Relaxed crystal structures

Y2GeO (I-42d), relaxed in r2SCAN:
{"group": "I-42d", "cell": {"a": 6.685, "c": 7.57}, "sites": [["O", "4a", 0, 0, 0], ["Ge", "4b", 0, 0, 0.5], ["Y", "8d", 0.1755, 0.25, 0.125]]}

CuGeTe2 (I-42d), relaxed in r2SCAN:
{"group": "I-42d", "cell": {"a": 6.156, "c": 12.357}, "sites": [["Cu", "4a", 0, 0, 0], ["Ge", "4b", 0, 0, 0.5], ["Te", "8d", 0.2185, 0.25, 0.125]]}

CdGeBi2 (I-42d), relaxed in r2SCAN:
{"group": "I-42d", "cell": {"a": 6.633, "c": 12.667}, "sites": [["Cd", "4a", 0, 0, 0], ["Ge", "4b", 0, 0, 0.5], ["Bi", "8d", 0.2675, 0.25, 0.125]]}

Ga2GeSb (I-42d), relaxed in r2SCAN:
{"group": "I-42d", "cell": {"a": 5.922, "c": 11.776}, "sites": [["Sb", "4a", 0, 0, 0], ["Ge", "4b", 0, 0, 0.5], ["Ga", "8d", 0.279, 0.25, 0.125]]}

SnGeAs2 (I-42d), relaxed in r2SCAN:
{"group": "I-42d", "cell": {"a": 6.834, "c": 8.78}, "sites": [["Sn", "4a", 0, 0, 0], ["Ge", "4b", 0, 0, 0.5], ["As", "8d", 0.2983, 0.25, 0.125]]}

AgGeSb2 (I-42d), relaxed in r2SCAN:
{"group": "I-42d", "cell": {"a": 6.341, "c": 11.831}, "sites": [["Ag", "4a", 0, 0, 0], ["Ge", "4b", 0, 0, 0.5], ["Sb", "8d", 0.256, 0.25, 0.125]]}
